Relaxed structures from a DFT study of an adlayer of tmeda on Ni/Si-terminated NiSi(010) (axes b < a < c)

They can include metastable forms and reference structures, such as a clean host or a free molecule. Learned potentials proposed many of the starting structures, and made any amorphous part.

A slab (C6H16N2Ni40Si40), relaxed in rev-vdW-DF2 with the first 32 atoms held:
104
Lattice="11.2008 0 0 -5.6004 10.3126 0 0 0 27.5" pbc="T T F"
Ni 1.742 0.04 6
Ni 7.342 0.04 6
Si -0.473 0.931 6
Si 5.128 0.931 6
Ni 1.058 2.618 6
Ni 6.659 2.618 6
Si 3.273 3.509 6
Si 8.873 3.509 6
Ni 1.742 5.196 6
Ni 7.343 5.196 6
Si -0.473 6.087 6
Si 5.128 6.087 6
Ni 1.058 7.774 6
Ni 6.659 7.774 6
Si -2.328 8.666 6
Si 3.273 8.666 6
Si 2.328 1.647 7.682
Si 7.928 1.647 7.682
Ni -1.058 2.538 7.682
Ni 4.542 2.538 7.682
Si 0.473 4.225 7.682
Si 6.073 4.225 7.682
Ni -1.742 5.117 7.682
Ni 3.858 5.117 7.682
Si -3.273 6.803 7.682
Si 2.328 6.803 7.682
Ni -1.058 7.695 7.682
Ni 4.542 7.695 7.682
Si 0.473 9.382 7.682
Si 6.073 9.382 7.682
Ni -1.742 10.273 7.682
Ni 3.858 10.273 7.682
Ni 7.358 0.044 9.338
Ni 1.75 0.054 9.341
Si -0.45 0.931 9.329
Si 8.825 3.512 9.315
Si -0.431 6.105 9.307
Ni 1.084 7.79 9.339
Si -2.339 8.686 9.329
Si 5.13 0.959 9.354
Ni 1.081 2.633 9.378
Ni 6.629 2.639 9.366
Si 3.319 3.536 9.407
Ni 1.779 5.202 9.378
Ni 7.303 5.205 9.383
Si 5.072 6.085 9.423
Ni 6.632 7.774 9.37
Si 3.291 8.648 9.369
Ni -1.095 2.52 10.935
Ni -1.733 5.122 10.912
Ni -1.04 7.715 10.947
Si 2.333 1.62 11.047
Si 7.958 1.65 11.004
Si 0.388 4.252 10.971
Si -3.184 6.845 10.965
Si 0.501 9.375 11.017
Si 6.034 9.393 11.005
Ni -1.703 10.294 11.012
Ni 3.864 10.263 10.997
Si 6.071 4.206 11.085
Si 2.318 6.785 11.06
Ni 4.52 7.68 11.146
Ni 4.488 2.574 11.181
Ni 3.908 5.129 11.289
Ni 0.912 2.633 12.446
Ni 1.727 0.044 12.548
Ni 1.588 5.247 12.546
Ni 7.478 5.246 12.479
Ni 6.801 7.874 12.489
Ni 7.378 0.101 12.576
Si 5.301 0.912 12.578
Ni 6.751 2.663 12.586
Ni 0.981 7.78 12.578
Si 3.1 8.65 12.633
Si -0.448 0.862 12.688
Si 2.978 3.481 12.726
Si 8.904 3.475 12.666
Si -0.555 6.067 12.698
Si 5.408 6.157 12.737
Si -2.272 8.676 12.694
H 5.182 3.751 14.596
H 2.679 1.106 14.72
H 3.212 5.718 14.738
N 3.204 3.153 14.847
H 4.437 1.423 14.868
N 5.196 6.284 14.935
H 5.693 8.343 14.852
H 3.944 7.999 14.982
C 3.44 1.735 15.207
H 1.149 2.843 15.188
H 1.607 4.552 15.159
H 6.8 4.889 15.184
H 7.255 6.599 15.246
C 4.365 3.958 15.313
C 4.942 7.691 15.325
C 4.061 5.452 15.391
C 1.926 3.557 15.495
C 6.486 5.876 15.547
H 3.377 1.621 16.304
H 4.685 3.578 16.3
H 3.798 5.741 16.427
H 5.001 7.784 16.425
H 2.049 3.534 16.592
H 6.386 5.872 16.647

A slab (C6H16N2Ni40Si40), relaxed in rev-vdW-DF2 with the first 32 atoms held:
104
Lattice="11.2008 0 0 -5.6004 10.3126 0 0 0 27.5" pbc="T T F"
Ni 1.742 0.04 6
Ni 7.342 0.04 6
Si -0.473 0.931 6
Si 5.128 0.931 6
Ni 1.058 2.618 6
Ni 6.659 2.618 6
Si 3.273 3.509 6
Si 8.873 3.509 6
Ni 1.742 5.196 6
Ni 7.343 5.196 6
Si -0.473 6.087 6
Si 5.128 6.087 6
Ni 1.058 7.774 6
Ni 6.659 7.774 6
Si -2.328 8.666 6
Si 3.273 8.666 6
Si 2.328 1.647 7.682
Si 7.928 1.647 7.682
Ni -1.058 2.538 7.682
Ni 4.542 2.538 7.682
Si 0.473 4.225 7.682
Si 6.073 4.225 7.682
Ni -1.742 5.117 7.682
Ni 3.858 5.117 7.682
Si -3.273 6.803 7.682
Si 2.328 6.803 7.682
Ni -1.058 7.695 7.682
Ni 4.542 7.695 7.682
Si 0.473 9.382 7.682
Si 6.073 9.382 7.682
Ni -1.742 10.273 7.682
Ni 3.858 10.273 7.682
Si 5.18 0.948 9.308
Si 3.248 3.522 9.32
Ni 1.737 5.209 9.337
Si -0.456 6.086 9.327
Si 5.145 6.11 9.335
Ni 1.063 7.789 9.337
Ni 6.645 7.793 9.348
Si -2.371 8.66 9.328
Ni 1.706 0.039 9.419
Ni 7.37 0.051 9.374
Si -0.502 0.925 9.399
Ni 1.03 2.622 9.366
Ni 6.685 2.634 9.356
Si 8.891 3.499 9.376
Ni 7.355 5.213 9.36
Si 3.289 8.688 9.371
Ni -1.718 10.299 10.914
Si 2.393 1.702 10.981
Ni 4.544 2.558 10.959
Si 0.445 4.235 11.027
Si 6.062 4.231 11.002
Ni -1.745 5.142 11.002
Ni 3.869 5.134 10.965
Si 2.286 6.775 11.034
Ni -1.081 7.678 10.954
Si 0.431 9.364 11.004
Si 7.939 1.634 11.075
Ni -1.076 2.529 11.135
Si -3.299 6.844 11.084
Ni 4.506 7.688 11.06
Si 6.092 9.271 11.142
Ni 3.908 10.275 11.176
Ni 1.839 0.108 12.474
Ni 1.152 2.688 12.535
Ni 7.255 0.057 12.555
Si 5.133 0.916 12.647
Ni 6.607 2.663 12.555
Si 8.751 3.556 12.644
Ni 1.74 5.202 12.575
Ni 7.309 5.238 12.561
Si 5.196 6.06 12.615
Ni 0.961 7.78 12.572
Si 3.06 8.604 12.605
Si -2.285 8.71 12.594
Si -0.276 0.951 12.729
Si 3.293 3.517 12.687
Si -0.426 6.008 12.694
Ni 6.767 7.791 12.836
H 4.602 9.077 14.505
H 8.363 0.458 14.634
N 10.451 0.815 14.819
H 8.824 2.179 14.789
H -4 9.886 14.901
C 9.044 1.162 15.139
N 6.714 7.875 15.133
H -0.145 2.798 15.214
H -2.926 6.453 15.234
H -2.386 8.151 15.226
H 1.18 1.614 15.26
C 5.061 9.717 15.281
H 4.712 7.179 15.406
C 0.131 1.781 15.529
C -4.696 9.289 15.515
H 5.979 5.95 15.556
C -3.151 7.462 15.609
C 5.725 6.993 15.786
H 8.891 1.1 16.23
H 4.47 9.582 16.203
H -0.01 1.678 16.618
H -4.424 9.43 16.583
H -3.12 7.463 16.717
H 5.74 7.136 16.886

A slab (C6H16N2Ni40Si40), relaxed in rev-vdW-DF2 with the first 32 atoms held:
104
Lattice="11.2008 0 0 -5.6004 10.3126 0 0 0 27.5" pbc="T T F"
Ni 1.742 0.04 6
Ni 7.342 0.04 6
Si -0.473 0.931 6
Si 5.128 0.931 6
Ni 1.058 2.618 6
Ni 6.659 2.618 6
Si 3.273 3.509 6
Si 8.873 3.509 6
Ni 1.742 5.196 6
Ni 7.343 5.196 6
Si -0.473 6.087 6
Si 5.128 6.087 6
Ni 1.058 7.774 6
Ni 6.659 7.774 6
Si -2.328 8.666 6
Si 3.273 8.666 6
Si 2.328 1.647 7.682
Si 7.928 1.647 7.682
Ni -1.058 2.538 7.682
Ni 4.542 2.538 7.682
Si 0.473 4.225 7.682
Si 6.073 4.225 7.682
Ni -1.742 5.117 7.682
Ni 3.858 5.117 7.682
Si -3.273 6.803 7.682
Si 2.328 6.803 7.682
Ni -1.058 7.695 7.682
Ni 4.542 7.695 7.682
Si 0.473 9.382 7.682
Si 6.073 9.382 7.682
Ni -1.742 10.273 7.682
Ni 3.858 10.273 7.682
Si 5.17 0.962 9.302
Ni 1.035 2.621 9.341
Ni 6.675 2.64 9.345
Si 3.247 3.515 9.327
Si 8.873 3.52 9.347
Ni 1.751 5.207 9.346
Si -0.442 6.07 9.33
Si -2.389 8.662 9.307
Ni 1.706 0.043 9.383
Ni 7.377 0.043 9.366
Si -0.489 0.9 9.388
Ni 7.346 5.221 9.363
Si 5.13 6.128 9.359
Ni 1.089 7.784 9.376
Ni 6.636 7.797 9.367
Si 3.322 8.68 9.403
Ni 3.841 0.001 10.88
Ni -1.081 7.68 10.897
Si 0.376 9.413 10.946
Si 7.969 1.637 11.031
Si 2.33 1.697 11.011
Ni -1.052 2.53 11.023
Ni 4.51 2.56 10.981
Si 0.465 4.219 11.033
Si 6.069 4.2 11.008
Ni -1.727 5.116 11.01
Ni 3.882 5.132 10.993
Si -3.265 6.839 11.082
Si 2.33 6.778 11.055
Ni 4.512 7.712 11.194
Si 6.157 9.272 11.173
Ni 3.917 10.255 11.182
Ni 7.197 0.091 12.487
Ni 6.627 2.61 12.538
Ni 7.384 5.173 12.526
Ni 0.941 7.831 12.463
Ni 1.881 0.101 12.563
Si -0.262 0.969 12.642
Ni 1.125 2.704 12.608
Ni 1.73 5.228 12.581
Si 5.302 6.045 12.587
Si -2.186 8.705 12.624
Si 5.053 0.914 12.662
Si 8.795 3.426 12.676
Si 3.262 3.526 12.694
Si -0.426 6.047 12.665
Si 3.042 8.682 12.722
Ni 6.883 7.794 12.859
H 5.26 9.435 14.509
H 8.776 0.555 14.882
N 3.315 8.745 14.857
H 1.602 10.008 14.857
H 5.03 6.72 15.028
H 7.078 5.549 15.073
H -2.585 6.454 15.132
H 2.988 6.647 15.104
N 6.881 7.659 15.114
H 1.54 7.663 15.186
C 4.739 8.87 15.302
C 2.625 9.999 15.268
H -4.049 9.755 15.419
C 7.584 6.423 15.509
C 2.598 7.602 15.477
H -2.575 8.778 15.489
C 5.481 7.567 15.571
C -3.637 8.797 15.765
H 4.749 9.496 16.21
H 2.583 10.043 16.37
H 7.599 6.322 16.614
H 2.69 7.653 16.576
H 5.456 7.319 16.654
H -3.729 8.723 16.868

A slab (C6H16N2Ni40Si40), relaxed in rev-vdW-DF2 with the first 32 atoms held:
104
Lattice="11.2008 0 0 -5.6004 10.3126 0 0 0 27.5" pbc="T T F"
Ni 1.742 0.04 6
Ni 7.342 0.04 6
Si -0.473 0.931 6
Si 5.128 0.931 6
Ni 1.058 2.618 6
Ni 6.659 2.618 6
Si 3.273 3.509 6
Si 8.873 3.509 6
Ni 1.742 5.196 6
Ni 7.343 5.196 6
Si -0.473 6.087 6
Si 5.128 6.087 6
Ni 1.058 7.774 6
Ni 6.659 7.774 6
Si -2.328 8.666 6
Si 3.273 8.666 6
Si 2.328 1.647 7.682
Si 7.928 1.647 7.682
Ni -1.058 2.538 7.682
Ni 4.542 2.538 7.682
Si 0.473 4.225 7.682
Si 6.073 4.225 7.682
Ni -1.742 5.117 7.682
Ni 3.858 5.117 7.682
Si -3.273 6.803 7.682
Si 2.328 6.803 7.682
Ni -1.058 7.695 7.682
Ni 4.542 7.695 7.682
Si 0.473 9.382 7.682
Si 6.073 9.382 7.682
Ni -1.742 10.273 7.682
Ni 3.858 10.273 7.682
Si -0.43 0.938 9.324
Si 8.843 3.527 9.321
Ni 7.323 5.208 9.347
Si -0.46 6.1 9.329
Ni 1.053 7.789 9.327
Ni 6.648 7.782 9.34
Si -2.336 8.687 9.347
Si 3.257 8.671 9.33
Ni 1.768 0.054 9.36
Ni 7.331 0.052 9.371
Si 5.092 0.961 9.402
Ni 1.095 2.631 9.389
Ni 6.63 2.63 9.384
Si 3.325 3.507 9.418
Ni 1.768 5.194 9.37
Si 5.118 6.071 9.362
Ni -1.068 2.546 10.946
Si 8.008 1.668 10.981
Si 0.389 4.273 10.98
Ni -1.76 5.143 10.973
Si -3.299 6.804 11.028
Si 2.36 6.828 10.997
Ni -1.096 7.703 10.99
Ni 4.543 7.685 10.988
Si 0.46 9.34 11.019
Si 6.059 9.375 11.012
Ni 3.903 10.259 10.958
Si 2.348 1.619 11.07
Si 6.071 4.223 11.062
Ni 3.883 5.12 11.13
Ni -1.696 10.285 11.149
Ni 4.498 2.548 11.259
Ni 7.459 0.033 12.426
Ni 0.964 2.661 12.457
Ni 6.765 2.654 12.534
Ni 1.625 5.309 12.488
Ni 1.689 0.066 12.582
Ni 7.383 5.219 12.589
Ni 1.074 7.793 12.555
Ni 6.642 7.832 12.592
Si -2.448 8.621 12.631
Si -0.453 0.896 12.656
Si 5.384 0.869 12.702
Si 8.892 3.494 12.686
Si 3.031 3.591 12.733
Si -0.513 6.121 12.697
Si 5.255 6.1 12.667
Si 3.255 8.587 12.685
H 2.993 1.518 14.637
H 5.527 2.649 14.853
N 5.348 0.598 15.007
H 7.387 1.179 14.993
H 1.058 3.039 14.968
N 3.115 3.571 14.951
H 1.379 4.795 14.981
H 1.503 9.727 14.995
H 4.999 4.554 15.189
H -0.693 8.865 15.185
H 3.569 5.599 15.257
H -2.12 9.916 15.275
C 6.756 0.375 15.4
C 3.464 2.19 15.38
C 1.715 3.824 15.374
C 4.96 1.94 15.484
C 3.968 4.62 15.555
C -1.07 9.822 15.574
H 2.978 1.991 16.352
H 6.831 0.365 16.503
H 5.305 2.071 16.527
H 1.667 3.822 16.478
H 3.95 4.538 16.657
H -0.994 9.82 16.678

A slab (C6H16N2Ni40Si40), relaxed in rev-vdW-DF2 with the first 32 atoms held:
104
Lattice="11.2008 0 0 -5.6004 10.3126 0 0 0 27.5" pbc="T T F"
Ni 1.742 0.04 6
Ni 7.342 0.04 6
Si -0.473 0.931 6
Si 5.128 0.931 6
Ni 1.058 2.618 6
Ni 6.659 2.618 6
Si 3.273 3.509 6
Si 8.873 3.509 6
Ni 1.742 5.196 6
Ni 7.343 5.196 6
Si -0.473 6.087 6
Si 5.128 6.087 6
Ni 1.058 7.774 6
Ni 6.659 7.774 6
Si -2.328 8.666 6
Si 3.273 8.666 6
Si 2.328 1.647 7.682
Si 7.928 1.647 7.682
Ni -1.058 2.538 7.682
Ni 4.542 2.538 7.682
Si 0.473 4.225 7.682
Si 6.073 4.225 7.682
Ni -1.742 5.117 7.682
Ni 3.858 5.117 7.682
Si -3.273 6.803 7.682
Si 2.328 6.803 7.682
Ni -1.058 7.695 7.682
Ni 4.542 7.695 7.682
Si 0.473 9.382 7.682
Si 6.073 9.382 7.682
Ni -1.742 10.273 7.682
Ni 3.858 10.273 7.682
Ni 1.756 0.045 9.334
Si -0.439 0.948 9.313
Si 5.148 0.913 9.343
Ni 1.062 2.635 9.345
Ni 6.641 2.628 9.338
Si 8.845 3.512 9.336
Si -0.45 6.114 9.339
Ni 7.344 0.034 9.368
Si 3.27 3.541 9.357
Ni 1.749 5.22 9.392
Ni 7.322 5.21 9.389
Si 5.104 6.1 9.383
Ni 1.067 7.791 9.356
Ni 6.655 7.784 9.365
Si 3.267 8.645 9.36
Si -2.318 8.672 9.351
Ni 3.872 10.309 10.941
Si 2.326 1.595 11.023
Si 7.927 1.669 11.01
Ni -1.098 2.525 11.011
Ni 4.526 2.522 10.99
Si 0.424 4.186 11.007
Si 6.033 4.204 11.041
Ni -1.737 5.126 10.969
Si -3.224 6.843 11.018
Ni -1.044 7.708 11.046
Si 6.06 9.396 11.013
Ni -1.703 10.263 11.021
Ni 3.874 5.147 11.135
Si 2.299 6.846 11.115
Ni 4.517 7.705 11.085
Si 0.512 9.326 11.107
Ni 1.707 5.173 12.515
Ni 7.352 5.25 12.501
Ni 6.699 7.839 12.54
Ni 1.721 0.05 12.585
Ni 7.343 0.137 12.574
Ni 1.012 2.601 12.552
Ni 6.67 2.66 12.573
Si 3.128 3.411 12.581
Si -0.391 6.054 12.598
Si 3.242 8.792 12.61
Si -0.441 0.861 12.682
Si 5.18 0.943 12.671
Si 8.805 3.51 12.669
Si 5.236 6.126 12.727
Si -2.366 8.665 12.723
Ni 1.119 7.811 12.824
H 2.653 5.766 14.317
H 4.486 3.901 14.844
N 4.68 6.018 14.852
H 6.164 4.503 14.96
H 3.297 8.321 15.032
H 5.331 8.033 15.144
C 3.22 6.147 15.196
N 1.299 7.758 15.168
H 1.548 9.86 15.193
C 5.13 4.67 15.295
H 6.582 6.788 15.323
H -0.136 9.298 15.338
H 0.658 5.748 15.442
C 5.531 7.027 15.534
H -0.615 6.978 15.558
C 2.714 7.544 15.553
C 0.899 9.095 15.645
C 0.431 6.756 15.812
H 3.016 5.453 16.028
H 5.067 4.605 16.395
H 5.355 6.995 16.623
H 2.822 7.723 16.644
H 0.976 9.155 16.751
H 0.55 6.784 16.915

A slab (C12H32N4Ni40Si40), relaxed in rev-vdW-DF2 with the first 32 atoms held:
128
Lattice="11.2008 0 0 -5.6004 10.3126 0 0 0 27.5" pbc="T T F"
Ni 1.742 0.04 6
Ni 7.342 0.04 6
Si -0.473 0.931 6
Si 5.128 0.931 6
Ni 1.058 2.618 6
Ni 6.659 2.618 6
Si 3.273 3.509 6
Si 8.873 3.509 6
Ni 1.742 5.196 6
Ni 7.343 5.196 6
Si -0.473 6.087 6
Si 5.128 6.087 6
Ni 1.058 7.774 6
Ni 6.659 7.774 6
Si -2.328 8.666 6
Si 3.273 8.666 6
Si 2.328 1.647 7.682
Si 7.928 1.647 7.682
Ni -1.058 2.538 7.682
Ni 4.542 2.538 7.682
Si 0.473 4.225 7.682
Si 6.073 4.225 7.682
Ni -1.742 5.117 7.682
Ni 3.858 5.117 7.682
Si -3.273 6.803 7.682
Si 2.328 6.803 7.682
Ni -1.058 7.695 7.682
Ni 4.542 7.695 7.682
Si 0.473 9.382 7.682
Si 6.073 9.382 7.682
Ni -1.742 10.273 7.682
Ni 3.858 10.273 7.682
Ni 7.357 0.044 9.338
Ni 1.751 0.054 9.341
Si -0.449 0.925 9.328
Si 8.817 3.507 9.308
Si -0.426 6.112 9.303
Ni 1.086 7.795 9.346
Si -2.334 8.69 9.332
Si 5.131 0.958 9.355
Ni 1.082 2.631 9.377
Ni 6.628 2.637 9.369
Si 3.318 3.536 9.406
Ni 1.781 5.205 9.378
Ni 7.301 5.206 9.38
Si 5.072 6.084 9.421
Ni 6.634 7.774 9.366
Si 3.291 8.649 9.368
Ni -1.098 2.517 10.918
Ni -1.737 5.124 10.888
Si 2.333 1.62 11.05
Si 7.957 1.638 11.01
Si 0.381 4.253 10.96
Si -3.184 6.85 10.963
Ni -1.037 7.723 10.953
Si 0.515 9.384 11.036
Si 6.038 9.384 11.003
Ni -1.697 10.3 11.017
Ni 3.861 10.255 10.999
Si 6.073 4.208 11.084
Si 2.322 6.788 11.063
Ni 4.522 7.676 11.141
Ni 4.488 2.576 11.181
Ni 3.908 5.128 11.288
Ni 0.897 2.636 12.438
Ni 1.725 0.043 12.547
Ni 1.577 5.247 12.538
Ni 7.493 5.246 12.476
Ni 6.799 7.87 12.497
Ni 7.388 0.103 12.615
Si 5.305 0.926 12.588
Ni 6.762 2.671 12.58
Ni 0.981 7.772 12.583
Si -0.446 0.855 12.669
Si 2.964 3.485 12.718
Si 8.928 3.482 12.661
Si -0.573 6.056 12.688
Si 5.417 6.144 12.734
Si 3.109 8.638 12.652
Si -2.278 8.679 12.689
H 5.15 3.706 14.604
H 2.549 1.131 14.738
H 4.318 1.377 14.815
N 3.157 3.155 14.847
H 3.225 5.721 14.751
N 5.223 6.237 14.947
H 5.781 8.277 14.88
H 4.022 7.985 14.98
H 1.595 4.592 15.148
C 3.35 1.73 15.199
H 1.094 2.897 15.176
H 6.793 4.806 15.176
H 0.608 9.29 15.211
C 4.335 3.93 15.319
H 7.29 6.503 15.25
C 5.005 7.646 15.342
C 4.069 5.431 15.401
C 1.888 3.591 15.488
H 9.908 1.703 15.649
H 7.829 2.706 15.591
C 6.504 5.796 15.55
H 0.795 6.869 15.585
H -1.562 7.947 15.675
H 6.337 1.793 15.87
N 8.116 0.682 16.01
H 4.499 10.297 16.053
C 7.375 1.914 16.206
C 9.527 0.893 16.289
H 3.323 1.615 16.299
H 4.642 3.543 16.308
C 0.585 9.456 16.315
H 3.815 5.72 16.439
H 5.052 7.732 16.443
H -0.125 10.276 16.503
H 2.003 3.566 16.587
H 2.678 9.036 16.648
H 6.411 5.783 16.652
C 0.805 7.071 16.682
C -1.348 8.111 16.756
C 1.979 9.876 16.779
H 1.851 7.141 17.015
N 0.075 8.284 17.028
H -1.899 9.008 17.081
H 0.347 6.211 17.196
H 7.371 2.243 17.275
H -1.73 7.247 17.32
H 9.715 1.163 17.357
H 1.948 10.105 17.872

A slab (C12H32N4Ni40Si40), relaxed in rev-vdW-DF2 with the first 32 atoms held:
128
Lattice="11.2008 0 0 -5.6004 10.3126 0 0 0 27.5" pbc="T T F"
Ni 1.742 0.04 6
Ni 7.342 0.04 6
Si -0.473 0.931 6
Si 5.128 0.931 6
Ni 1.058 2.618 6
Ni 6.659 2.618 6
Si 3.273 3.509 6
Si 8.873 3.509 6
Ni 1.742 5.196 6
Ni 7.343 5.196 6
Si -0.473 6.087 6
Si 5.128 6.087 6
Ni 1.058 7.774 6
Ni 6.659 7.774 6
Si -2.328 8.666 6
Si 3.273 8.666 6
Si 2.328 1.647 7.682
Si 7.928 1.647 7.682
Ni -1.058 2.538 7.682
Ni 4.542 2.538 7.682
Si 0.473 4.225 7.682
Si 6.073 4.225 7.682
Ni -1.742 5.117 7.682
Ni 3.858 5.117 7.682
Si -3.273 6.803 7.682
Si 2.328 6.803 7.682
Ni -1.058 7.695 7.682
Ni 4.542 7.695 7.682
Si 0.473 9.382 7.682
Si 6.073 9.382 7.682
Ni -1.742 10.273 7.682
Ni 3.858 10.273 7.682
Si -0.457 0.956 9.334
Si 8.849 3.505 9.316
Ni 7.316 5.197 9.348
Si -0.4 6.053 9.293
Si -2.373 8.716 9.303
Ni 7.352 0.049 9.365
Ni 1.734 0.071 9.37
Si 5.109 0.964 9.371
Ni 6.639 2.634 9.363
Ni 1.078 2.653 9.365
Si 3.309 3.535 9.395
Ni 1.777 5.203 9.369
Si 5.082 6.093 9.393
Ni 1.089 7.769 9.361
Ni 6.623 7.779 9.357
Si 3.277 8.635 9.374
Ni -1.046 7.693 10.81
Ni -1.717 5.1 10.908
Si -3.194 6.792 10.924
Si 2.313 1.653 11.049
Si 7.999 1.705 10.995
Ni -1.046 2.562 10.981
Si 0.432 9.395 10.966
Si 5.995 9.361 11.004
Ni 3.852 10.275 10.987
Ni 3.895 0.004 11.091
Ni 4.495 2.571 11.144
Si 6.083 4.215 11.053
Si 0.47 4.298 11.097
Ni 4.482 7.654 11.145
Ni 3.897 5.138 11.195
Si 2.227 6.672 11.164
Ni 6.781 7.806 12.445
Ni 1.744 0.002 12.483
Ni 7.329 0.122 12.456
Ni 7.455 5.241 12.516
Ni 0.901 7.84 12.536
Si -0.402 0.852 12.643
Ni 0.968 2.628 12.561
Ni 6.737 2.673 12.555
Si 3.006 3.563 12.615
Si -2.279 8.564 12.567
Si 3.054 8.679 12.582
Si 5.25 0.938 12.72
Si 8.892 3.477 12.718
Si 5.342 6.112 12.728
Si -0.716 6.181 12.68
Ni 1.438 5.281 12.904
H 3.095 7.165 14.635
H 2.73 0.681 14.735
H 6.643 7.877 14.709
H 5.007 8.616 14.67
H 7.595 0.957 14.867
N 4.836 0.741 14.99
H 4.003 2.644 15.035
H 3.441 4.487 14.986
N 5.039 6.518 14.983
H 0.427 9.32 15.007
H 5.783 2.626 15.069
H -2.105 9.42 15.092
H 1.426 3.145 15.181
N 1.534 5.261 15.204
C 5.632 7.858 15.16
C 3.513 0.179 15.329
H -0.143 3.979 15.274
H 6.87 5.555 15.349
H 9.801 0.724 15.405
C 3.624 6.592 15.419
C 4.878 2.133 15.456
H 1.217 7.337 15.506
C 0.898 4 15.629
C 2.95 5.244 15.617
H -0.244 6.328 15.554
C 0.285 10.21 15.643
H 5.44 4.551 15.657
C 7.225 0.6 15.846
C 5.847 5.559 15.756
C 0.815 6.374 15.846
H 5.712 8.086 16.24
H 3.572 7.197 16.345
H 3.313 0.323 16.409
C 9.514 0.452 16.433
N 2.647 10.041 16.422
H 7.098 1.498 16.496
H 4.85 2.186 16.561
H -0.125 9.884 16.618
H 0.915 3.91 16.736
H 3.03 4.915 16.678
H 5.869 5.847 16.824
H 4.704 10.132 16.862
H 9.454 1.388 17.038
H 0.896 6.306 16.952
H 1.417 8.954 17.76
C 2.309 9.595 17.766
H 3.143 9.005 18.173
H 7.723 0.136 18.462

A slab (C12H32N4Ni40Si40), relaxed in rev-vdW-DF2 with the first 32 atoms held:
128
Lattice="11.2008 0 0 -5.6004 10.3126 0 0 0 27.5" pbc="T T F"
Ni 1.742 0.04 6
Ni 7.342 0.04 6
Si -0.473 0.931 6
Si 5.128 0.931 6
Ni 1.058 2.618 6
Ni 6.659 2.618 6
Si 3.273 3.509 6
Si 8.873 3.509 6
Ni 1.742 5.196 6
Ni 7.343 5.196 6
Si -0.473 6.087 6
Si 5.128 6.087 6
Ni 1.058 7.774 6
Ni 6.659 7.774 6
Si -2.328 8.666 6
Si 3.273 8.666 6
Si 2.328 1.647 7.682
Si 7.928 1.647 7.682
Ni -1.058 2.538 7.682
Ni 4.542 2.538 7.682
Si 0.473 4.225 7.682
Si 6.073 4.225 7.682
Ni -1.742 5.117 7.682
Ni 3.858 5.117 7.682
Si -3.273 6.803 7.682
Si 2.328 6.803 7.682
Ni -1.058 7.695 7.682
Ni 4.542 7.695 7.682
Si 0.473 9.382 7.682
Si 6.073 9.382 7.682
Ni -1.742 10.273 7.682
Ni 3.858 10.273 7.682
Ni 7.323 0.043 9.335
Si -0.383 0.932 9.27
Ni 6.607 2.632 9.346
Si 8.804 3.56 9.277
Si -0.47 6.13 9.344
Si 3.239 8.625 9.307
Ni 1.783 0.053 9.371
Si 5.106 0.936 9.36
Ni 1.113 2.625 9.401
Si 3.307 3.478 9.397
Ni 1.774 5.192 9.356
Ni 7.304 5.228 9.405
Si 5.114 6.084 9.37
Ni 1.052 7.79 9.36
Ni 6.66 7.805 9.41
Si -2.302 8.692 9.362
Ni -1.083 2.562 10.798
Ni 3.855 10.274 10.787
Si 7.985 1.692 10.913
Si 0.411 4.268 10.968
Ni -1.727 5.158 10.978
Si 2.37 6.797 11.019
Ni 4.524 7.695 10.997
Si 6.008 4.139 11.057
Ni 3.868 5.087 11.122
Si -3.247 6.831 11.052
Ni -1.091 7.77 11.085
Si 0.566 9.38 11.083
Si 5.997 9.513 11.086
Ni -1.614 10.288 11.138
Si 2.19 1.371 11.241
Ni 4.475 2.456 11.185
Ni 7.633 0.149 12.535
Ni 0.795 2.615 12.473
Si 2.909 3.448 12.477
Ni 7.399 5.155 12.456
Ni 1.667 5.256 12.536
Ni 6.529 7.824 12.49
Si -2.754 8.892 12.476
Ni 6.808 2.646 12.558
Si -0.411 6.119 12.631
Ni 1.133 7.805 12.561
Si 3.282 8.63 12.647
Si 5.466 0.867 12.716
Si 10.185 1.051 12.695
Si 8.962 3.45 12.651
Si 5.282 5.99 12.696
Ni 1.139 0.149 13.038
H 3.235 1.253 14.089
H -1.311 8.631 14.466
H 2.784 5.909 14.676
H 0.446 8.809 14.689
N 5 0.316 14.781
H 5.738 3.822 14.777
H 3.957 3.878 14.761
H 7.627 5.317 14.794
N 4.887 5.743 14.88
H 6.218 7.353 14.95
C -0.539 9.171 15.029
C 3.664 0.948 15.061
H 1.722 2.639 15.119
H 3.622 7.431 15.071
C 4.859 4.314 15.217
H 7.027 0.456 15.348
N 1.259 0.563 15.285
H -1.356 5.53 15.259
C 3.598 6.351 15.274
H 6.153 1.996 15.385
H 0.012 2.263 15.35
H 10.431 0.067 15.545
H -2.935 9.357 15.505
C 6.069 0.928 15.61
H 3.861 1.863 15.634
C 5.988 6.472 15.58
C 1.029 1.975 15.651
H 5.968 9.02 15.704
C 2.588 0.111 15.756
C 7.285 5.699 15.777
C -5.388 10.075 15.936
H -0.659 8.961 16.107
H 4.828 4.167 16.314
C -1.592 5.839 16.289
N -2.861 6.557 16.315
H 7.132 4.813 16.439
H 3.414 6.172 16.351
H -0.783 6.494 16.646
H 5.589 6.811 16.552
H 5.844 0.775 16.68
H 1.14 2.111 16.748
H 2.65 0.207 16.864
H -1.611 4.928 16.933
H -5.368 10.22 17.038
C -3.147 7.027 17.663
H -4.038 7.67 17.682
H -2.297 7.624 18.027
H -3.306 6.187 18.381
